Relaxed structures: amorphous Hf40La36Zr24 oxynitride with 50% N

A learned potential made each cell by melting and quenching, and DFT then relaxed it at 0 K.

A cell of the glass, with its volume free (Hf17La15N31O30Zr10), relaxed in r2SCAN+rVV10:
103
Lattice="11.466 0 0 0 11.466 0 0 0 11.466" pbc="T T T"
Hf 10.355 6.336 0.056
N 0.762 5.393 0.424
La 3.629 4.032 0.741
N 5.043 0.389 0.863
O 10.947 8.122 0.963
N 7.677 8.11 1.081
Hf 6.182 2.072 1.163
La 5.439 6.954 1.177
La 7.27 10.5 1.207
N 9.661 11.255 1.207
O 1.836 2.645 1.388
N 6.658 4.311 1.381
O 1.34 9.877 1.381
La 1.924 7.513 1.492
O 10.62 2.848 1.619
Zr 8.843 4.028 1.749
O 9.86 5.78 1.945
La 2.834 0.411 1.969
O 4.07 8.767 2.026
Hf 10.853 9.849 2.11
N 7.928 1.886 2.44
O 3.394 5.694 2.382
Hf 9.914 1.25 2.782
O 0.123 0.051 3.128
La 8.347 7.256 3.139
N 5.356 2.194 3.274
La 0.844 3.745 3.378
O 5.869 7.174 3.453
N 6.814 10.295 3.632
Zr 6.345 3.991 3.749
O 8.263 4.878 3.669
Zr 5.088 9.172 3.714
O 1.548 7.561 3.807
N 10.082 9.004 3.908
O 2.051 1.879 4.076
Zr 6.904 1.064 4.17
O 10.297 2.941 4.27
O 9.045 0.356 4.435
O 3.699 10.563 4.377
La 3.569 6.326 4.669
Hf 0.003 7.837 4.958
Hf 8.449 9.91 5.123
La 1.436 11.329 5.123
O 1.959 4.65 5.194
N 5.183 4.686 5.223
N 7.408 2.857 5.351
Hf 9.315 4.546 5.435
O 7.824 8.044 5.42
N 10.711 6.049 5.603
O 4.832 8.295 5.637
La 3.554 2.744 5.672
O 6.99 11.207 6.198
La 9.38 1.434 6.516
Zr 6.377 7.149 6.624
N 0.617 8.834 6.63
O 3.024 0.656 6.721
N 7.964 5.619 6.657
La 4.632 10.544 6.707
Zr 6.468 4.098 6.916
N 0.081 0.56 6.976
O 10.24 3.594 7.077
Zr 0.945 4.829 7.119
N 9.254 9.882 7.078
La 9.446 7.261 7.644
N 2.349 3.451 7.652
N 5.164 2.719 7.813
Hf 11.144 10.316 7.831
N 5.224 5.635 7.899
N 2.085 6.312 7.92
N 6.974 8.262 8.21
Hf 2.029 8.391 8.183
O 3.993 8.749 8.273
Hf 7.62 10.463 8.277
N 8.386 0.957 8.647
La 1.649 1.387 8.719
O 5.699 11.376 8.735
N 1.667 10.325 8.814
O 7.625 3.642 8.873
Hf 3.985 4.084 8.879
Zr 6.425 1.823 9.215
Zr 9.818 3.68 9.19
N 11.279 5.102 9.18
Zr 4.852 7.148 9.363
O 10.726 10.603 9.876
Hf 1.655 5.92 9.963
O 9.38 7.316 9.972
N 10.83 2.154 10.116
O 2.21 3.503 10.307
N 1.539 7.981 10.262
N 8.011 10.22 10.295
O 6.605 6.293 10.399
La 4.326 10.481 10.444
Hf 9.307 0.531 10.508
N 3.737 5.761 10.497
Hf 7.598 8.213 10.479
N 5.339 3.121 10.585
Hf 7.042 4.458 10.728
Hf 0.967 9.994 10.714
N 5.411 8.539 10.815
O 2.213 0.126 11.093
O 7.618 1.621 11.188
N 9.111 4.517 11.159
Hf 0.489 3.33 11.463

A cell of the glass, with its volume free (Hf16La15N29O31Zr10), relaxed in r2SCAN+rVV10:
101
Lattice="11.5697 0 0 0 11.5697 0 0 0 11.5697" pbc="T T T"
La 10.329 1.061 0.148
N 5.968 1.232 0.129
N 10.835 9.413 0.19
N 10.594 6.068 0.305
N 7.862 8.122 0.538
N 4.976 10.034 0.586
N 10.697 3.302 0.844
O 5.043 4.114 0.902
N 8.563 10.861 1.068
N 7.849 5.252 1.205
N 4.862 7.099 1.212
Hf 6.509 11.191 1.243
O 2.658 5.735 1.544
Hf 3.639 8.952 1.635
Hf 0.736 10.014 1.572
Hf 9.765 4.84 1.732
Zr 9.322 9.084 1.772
O 1.625 8.173 2.018
O 0.098 0.37 2.083
O 2.678 2.226 2.146
Hf 6.93 6.832 2.051
La 5.027 2.445 2.416
La 1.318 4.197 2.442
N 2.629 10.684 2.619
O 5.911 0.222 3.045
Zr 1.755 0.825 3.125
Hf 3.953 6.276 3.185
N 11.053 9.334 3.247
N 8.495 7.763 3.448
N 10.484 4.892 3.623
N 4.077 8.438 3.649
N 5.937 6.181 3.862
O 6.734 2.868 4.023
N 3.988 4.095 4.114
N 1.983 6.273 4.065
Hf 1.237 8.163 4.054
Hf 3.607 10.279 4.576
N 1.149 3.511 4.909
Hf 9.338 6.079 4.86
Zr 9.783 9.065 4.899
Hf 5.927 4.414 5.032
N 2.547 0.673 5.073
La 6.397 8.36 5.092
O 11.256 7.313 5.198
O 8.403 10.492 5.23
La 6.69 0.808 5.278
La 10.394 2.897 5.276
Zr 3.007 2.781 5.464
Zr 0.932 5.467 5.573
N 2.12 9.31 5.586
O 7.859 5.038 5.653
N 5.211 10.447 5.853
O 5.031 2.389 6.157
O 8.838 7.611 6.244
O 10.541 5.073 6.403
Zr 1.059 11.032 6.353
O 10.927 9.822 6.465
N 11.514 1.149 6.694
O 8.851 2.249 6.857
O 5.457 4.864 7.013
O 1.975 6.205 7.171
La 9.458 11.466 7.367
N 6.048 8.229 7.516
O 2.803 3.377 7.55
O 7.087 0.167 7.693
La 7.237 6.203 7.848
Hf 5.739 10.182 7.82
La 10.731 7.265 7.893
La 2.88 8.368 7.908
Hf 4.915 3.153 8.076
O 1.673 10.959 8.261
La 1.204 1.776 8.633
Hf 8.986 3.072 8.712
O 6.828 3.007 8.772
Hf 2.392 5.149 8.94
O 4.758 1.25 9.006
O 0.8 8.486 9.087
O 4.251 9.883 9.141
O 0.39 5.739 9.2
O 10.867 2.715 9.448
N 9.009 7.968 9.398
N 9.094 4.895 9.523
N 10.177 10.993 9.557
Zr 6.674 0.936 9.739
O 4.275 4.194 9.692
N 3.284 6.757 9.868
O 6.955 10.426 9.939
Hf 0.511 10.257 10.038
O 6.657 6.097 10.208
O 8.447 1.875 10.268
Zr 8.879 9.699 10.481
Hf 11.255 4.387 10.645
La 5.587 8.211 10.57
O 1.081 0.591 10.667
N 1.782 4.433 10.889
Zr 8.732 6.549 10.872
La 3.574 11.499 10.857
La 6.83 3.882 11.113
La 1.099 7.283 11.29
Zr 3.789 5.337 11.494
N 2.089 9.654 11.479

A cell of the glass, with its volume free (Hf17La15N31O30Zr10), relaxed in r2SCAN+rVV10:
103
Lattice="11.5378 0 0 0 11.5378 0 0 0 11.5378" pbc="T T T"
N 7.558 10.998 0.026
O 1.549 10.191 0.071
O 10.257 1.092 0.267
La 7.83 8.471 0.347
Zr 5.946 4.873 0.527
Hf 11.083 5.614 0.62
N 6.51 2.809 0.802
Zr 6.288 0.761 1.059
N 1.423 4.762 1.126
La 3.697 9.737 1.376
O 7.003 6.379 1.496
O 5.725 8.719 1.623
La 0.122 8.943 1.619
O 9.487 4.691 1.654
Zr 9.359 11.288 1.7
La 1.682 2.451 2.102
O 9.102 9.172 2.197
N 11.236 6.78 2.335
N 4.964 4.897 2.446
N 2.983 7.32 2.405
O 5.12 0.077 2.529
Hf 5.302 6.948 2.739
N 7.975 0.899 2.808
O 2.008 0.162 3.014
Hf 1.466 5.953 2.951
La 7.111 3.323 3.202
La 8.966 6.698 3.219
N 10.677 11.447 3.224
O 3.533 2.366 3.605
O 1.582 4.042 3.898
La 6.606 9.984 3.906
Zr 3.778 0.333 4.048
O 6.824 7.647 3.97
O 1.119 9.188 4.015
N 4.103 9.735 4.009
Hf 4.007 4.344 4.321
Zr 3.03 8.115 4.514
Hf 0.668 11.097 4.532
Hf 9.244 0.781 4.709
O 4.516 6.541 4.657
N 5.636 3.459 4.943
O 7.981 5.121 5.033
N 1.62 6.383 4.977
O 9.847 7.331 5.252
O 5.179 0.34 5.601
O 10.622 4.023 5.638
N 8.409 10.73 5.554
O 11.002 1.056 5.727
O 2.34 0.284 5.808
Hf 1.108 4.575 5.874
N 8.009 1.888 6.147
La 0.42 7.961 6.152
Hf 9.55 5.599 6.338
La 6.298 7.14 6.27
Hf 7.056 3.712 6.429
N 3.092 4.276 6.422
N 6.06 9.421 6.365
O 0.088 10.267 6.401
O 2.814 8.72 6.55
Zr 6.963 0.116 6.831
La 3.789 2.057 6.856
Zr 4.285 10.103 6.96
O 11.486 5.781 7.242
La 9.392 9.408 7.371
Hf 0.726 0.413 7.518
O 8.582 7.169 7.557
La 9.996 2.599 7.719
N 0.89 2.52 7.846
N 5.611 3.83 7.81
N 8.528 4.535 7.781
O 4.669 6.621 7.944
N 5.245 0.422 8.292
Hf 3.808 4.819 8.342
O 0.01 8.174 8.509
N 7.797 10.693 8.588
N 10.729 0.148 8.924
N 4.487 9.339 8.97
N 1.993 11.318 9.001
N 3.487 2.805 9.278
Zr 8.204 6.061 9.345
Zr 0.049 6.252 9.341
N 1.993 5.351 9.412
La 2.02 8.976 9.516
O 8.403 1.868 9.608
La 6.1 2.657 9.648
Hf 1.315 3.323 9.7
Hf 4.989 7.413 9.735
Hf 5.878 10.643 9.69
N 6.941 7.621 9.902
Hf 8.951 11.53 10.04
Hf 3.229 0.966 10.112
N 11 4.25 10.265
O 7.432 4.597 10.532
N 4.585 5.442 10.632
O 9.66 6.634 10.61
Hf 0.321 0.072 10.742
N 0.781 7.1 11.144
O 3.518 7.964 11.116
N 4.794 0.15 11.211
N 1.581 1.701 11.176
Zr 2.6 6.068 11.444
O 10.291 10.21 11.393
La 9.122 3.141 11.521

A cell of the glass, with its volume free (Hf17La15N31O30Zr10), relaxed in r2SCAN+rVV10:
103
Lattice="11.5245 0 0 0 11.5245 0 0 0 11.5245" pbc="T T T"
O 9.848 0.153 0.008
La 4.268 8.589 0.101
N 7.252 1.44 0.39
O 5.798 4.318 0.478
Zr 0.87 8.392 0.474
O 0.58 1.412 0.575
Hf 6.577 6.274 0.731
La 2.886 0.531 1.002
N 9.169 3.411 0.951
N 2.627 5.112 0.97
La 0.765 3.739 1.085
O 7.951 7.771 1.163
Hf 11.306 11.12 1.622
O 2.523 8.306 1.734
O 4.551 10.492 1.706
Hf 6.542 10.877 1.721
N 10.609 5.813 1.815
Hf 8.771 1.566 1.968
O 5.343 7.409 1.967
O 8.532 10.572 1.955
N 11.003 9.089 2.061
La 5.428 2.815 2.212
N 7.271 5.603 2.639
Hf 9.003 4.657 2.659
O 1.455 11.16 2.762
O 6.914 1.003 2.95
O 3.848 1.474 2.859
La 3.347 6.318 2.85
N 10.367 0.582 3.107
Hf 10.805 7.287 3.198
Hf 7.235 7.771 3.217
O 6.453 9.62 3.392
O 1.013 2.619 3.689
N 8.63 2.924 3.678
O 4.619 4.436 3.759
La 3.544 10.036 3.827
O 1.002 6.534 3.924
Hf 9.536 10.281 3.972
N 9.115 8.205 4.203
Hf 0.651 0.601 4.48
O 9.764 5.677 4.507
La 3.28 2.737 4.833
Zr 7.547 1.592 4.92
La 11.05 3.727 5.051
O 6.552 7.271 5.07
O 3.235 7.813 5.082
N 2.551 0.425 5.246
La 6.704 4.922 5.153
N 11.197 10.405 5.34
N 8.303 11.247 5.319
O 5.73 2.205 5.546
Zr 1.801 6.465 5.872
N 4.677 10.145 5.937
O 11.39 1.659 6.121
N 2.029 4.442 6.149
La 6.96 9.43 6.115
Hf 9.604 7.018 6.237
N 8.211 2.661 6.635
N 0.106 7.243 6.81
Zr 3.57 11.521 6.893
Zr 3.907 8.436 7.048
O 9.497 8.885 7.031
Hf 0.116 9.337 7.004
N 5.543 4.666 7.109
La 9.682 0.237 7.223
N 8.413 5.762 7.337
O 3.394 2.36 7.436
O 10.885 4.275 7.357
N 2.327 9.742 7.489
N 3.086 6.584 7.608
Zr 6.13 2.606 7.696
Hf 3.591 4.565 7.683
La 0.956 2.776 7.993
Hf 9.048 3.852 8.03
N 5.37 0.707 8.282
N 5.696 8.731 8.292
La 6.463 6.326 8.697
O 11.406 10.497 8.713
N 10.284 1.793 9.117
La 1.033 6.435 9.234
N 8.023 10.971 9.161
N 7.641 2.886 9.31
O 4.869 3.497 9.283
N 1.866 0.927 9.378
O 2.457 4.454 9.439
Hf 5.965 10.502 9.375
Zr 2.137 10.156 9.546
Zr 3.856 1.578 9.611
Zr 0 0.614 10.217
Hf 8.468 1.079 10.173
N 3.96 10.852 10.251
N 2.179 8.249 10.352
O 11.314 4.747 10.536
N 7.921 5.615 10.726
O 5.076 6.43 10.775
N 10.802 7.626 10.779
Hf 3.871 4.466 11.028
Hf 7.515 3.575 11.21
La 8.951 9.319 11.291
Zr 9.935 5.898 11.358
O 6.518 9.896 11.367
O 0.877 10.391 11.392
N 3.728 2.46 11.521

A cell of the glass, with its volume free (Hf16La15N29O31Zr10), relaxed in r2SCAN+rVV10:
101
Lattice="11.4175 0 0 0 11.4175 0 0 0 11.4175" pbc="T T T"
O 8.678 11.257 0.037
Zr 6.529 0.325 0.141
La 2.964 0.729 0.188
N 2.002 9.89 0.173
O 5.106 1.858 0.325
O 10.939 8.697 0.375
N 5.925 9.864 0.464
N 9.816 2.704 0.965
N 6.569 4.433 1.007
N 1.373 2.088 1.274
O 2.071 6.89 1.259
N 7.741 7.417 1.308
O 3.739 4.494 1.491
N 4.983 7.258 1.581
Hf 9.235 0.999 1.804
O 10.881 6.15 1.899
Zr 0.765 9.534 1.94
La 1.479 4.277 2.014
N 7.146 0.935 2.064
Hf 6.165 8.874 2.234
N 10.783 10.972 2.238
Hf 6.692 5.919 2.386
Hf 9.402 7.503 2.5
La 5.292 2.745 2.702
Hf 3.542 6.441 2.69
N 8.11 9.334 3.283
O 1.91 10.605 3.307
La 0.729 1.234 3.587
N 11.081 8.549 3.556
N 8.564 6.277 3.775
N 5.312 10.162 3.83
N 9.486 1.192 3.911
N 6.507 4.288 3.882
Hf 7.069 11.369 3.881
N 2.633 7.744 4.029
Hf 9.846 10.189 3.982
N 5.72 7.028 4.087
O 0.748 3.964 4.22
O 3.554 4.813 4.16
O 3.094 1.624 4.362
La 8.757 3.97 4.417
O 5.867 1.31 4.664
La 0.192 6.309 4.66
Zr 1.58 9.247 4.884
Hf 4.266 0.104 5.053
Zr 5.27 5.148 5.317
Hf 7.512 7.467 5.294
Hf 4.491 8.28 5.257
O 11.28 10.663 5.485
O 8.28 11.011 5.537
La 2.473 3.344 5.869
N 3.211 9.897 5.933
Hf 9.647 1.171 6.053
O 10.19 5.519 6.135
O 9.137 8.575 6.33
N 0.125 2.019 6.415
N 7.052 5.838 6.522
N 6.153 8.552 6.456
N 8.587 2.801 6.584
N 3.916 6.704 6.578
N 0.757 8.007 6.568
O 4.839 3.646 6.683
O 5.107 11.405 7.024
Zr 10.774 9.546 7.173
O 2.713 1.11 7.442
La 7.233 10.27 7.5
La 10.702 3.925 7.728
Zr 7.3 4.046 7.668
O 1.685 5.139 7.724
Hf 2.237 7.166 7.712
N 9.891 0.028 7.841
Zr 3.4 10.47 7.969
Zr 0.792 1.043 8.103
La 9.385 6.897 8.147
La 5.608 6.941 8.282
O 1.259 10.325 8.341
La 4.934 1.931 8.572
N 8.731 4.876 8.689
O 3.575 8.528 8.696
O 7.483 8.242 8.995
O 1.027 2.8 9.106
O 10.369 9.001 9.125
O 7.145 0.568 9.451
N 6.251 3.783 9.492
Zr 9.255 0.78 9.643
O 4.056 11.388 9.647
O 9.774 2.646 9.657
Zr 2.161 4.619 9.694
O 1.456 6.993 9.755
O 3.429 3.078 10.114
O 3.978 5.742 10.112
N 0.005 0.487 10.281
Hf 0.449 9.94 10.266
O 9.767 6.585 10.587
La 8.513 4.433 11.017
La 8.474 8.784 10.983
Hf 5.013 4.15 11.098
N 0.643 4.593 11.082
Hf 0.028 2.499 11.156
La 3.608 8.102 11.16
Hf 0.164 6.614 11.411

A cell of the glass, with its volume free (Hf17La15N31O30Zr10), relaxed in r2SCAN+rVV10:
103
Lattice="11.7598 0 0 0 11.7598 0 0 0 11.7598" pbc="T T T"
Hf 8.27 10.182 0.183
O 10.374 3.513 0.623
O 10.043 6.131 0.665
Hf 2.51 10.47 0.816
O 1.859 0.562 0.933
O 1.231 6.502 0.876
Hf 5.933 7.137 0.868
N 6.835 8.957 0.993
O 1.668 3.534 1.114
La 11.482 8.301 1.053
O 7.443 3.666 1.153
Zr 7.598 1.531 1.399
N 4.553 3.975 1.403
N 3.925 7.057 1.365
O 4.426 10.581 1.542
Hf 2.907 5.138 1.59
La 0.163 1.942 1.795
Hf 9.063 4.79 1.756
N 8.132 11.368 1.98
N 7.13 5.992 2.315
N 1.711 9.358 2.311
Hf 6.044 3.97 2.68
O 11.2 11.299 2.66
O 6.089 1.928 2.93
N 9.141 2.225 2.887
Hf 3.111 7.951 3.079
O 10.788 7.971 3.23
La 6.537 9.988 3.169
Hf 9.546 0.216 3.517
O 9.708 5.06 3.587
N 2.528 6 3.585
Zr 1.093 10.525 3.946
N 5.045 7.867 4.019
N 1.949 0.67 4.146
N 0.23 3.461 4.06
Hf 6.691 6.665 4.209
La 0.128 5.947 4.264
La 4.391 0.841 4.358
Hf 10.044 3.214 4.512
N 5.716 4.873 4.592
Zr 9.918 8.909 4.721
N 8.604 10.694 4.818
N 2.468 9.084 4.873
N 10.683 1.295 5.123
Hf 3.857 5.559 5.17
N 5.417 10.663 5.214
Hf 0.894 1.93 5.275
N 7.908 8.006 5.304
N 11.48 10.048 5.469
Zr 4.3 8.908 5.83
O 10.585 7.276 5.875
O 3.145 4.139 6.39
O 10.071 4.289 6.381
Zr 7.294 10.195 6.436
O 4.214 1.505 6.496
O 1.112 6.106 6.611
N 3.965 6.923 6.66
La 1.054 8.519 6.736
La 10.443 11.739 7.039
Hf 8.899 7.454 7.08
O 0.74 1.464 7.263
O 7.017 0.066 7.483
O 5.757 9.194 7.477
O 3.09 9.908 7.549
N 9.028 9.448 7.692
Hf 4.271 3.096 7.782
La 8.138 3.861 7.814
Zr 11.233 5.303 7.819
La 4.628 11.511 8.007
Hf 2.65 5.818 8.057
N 7.735 6.152 8.128
O 6.106 2.737 8.403
N 10.578 7.203 8.629
O 0.33 10.155 8.639
O 9.509 1.605 8.707
N 1.193 4.413 8.73
O 4.445 4.968 8.732
La 5.549 7.223 8.719
Hf 1.295 2.423 8.911
N 2.404 7.523 9.131
Zr 10.412 9.12 9.244
N 3.275 2.149 9.282
N 10.259 4.48 9.43
Zr 2.209 9.703 9.508
La 7.332 0.971 9.637
O 7.96 3.525 10.186
La 8.902 6.298 10.354
Zr 9.895 2.654 10.464
N 6.967 10.614 10.485
N 3.541 11.021 10.511
O 0.234 2.239 10.574
La 5.763 4.018 10.841
N 4.727 8.161 10.815
O 6.606 6.135 11.02
La 0.439 4.82 11.213
O 2.952 5.259 11.175
Hf 2.847 7.296 11.239
N 9.739 8.983 11.151
N 1.574 9.059 11.335
Zr 5.273 10.004 11.393
O 8.851 1.113 11.498
O 5.939 1.645 11.629
La 3.523 1.784 11.708
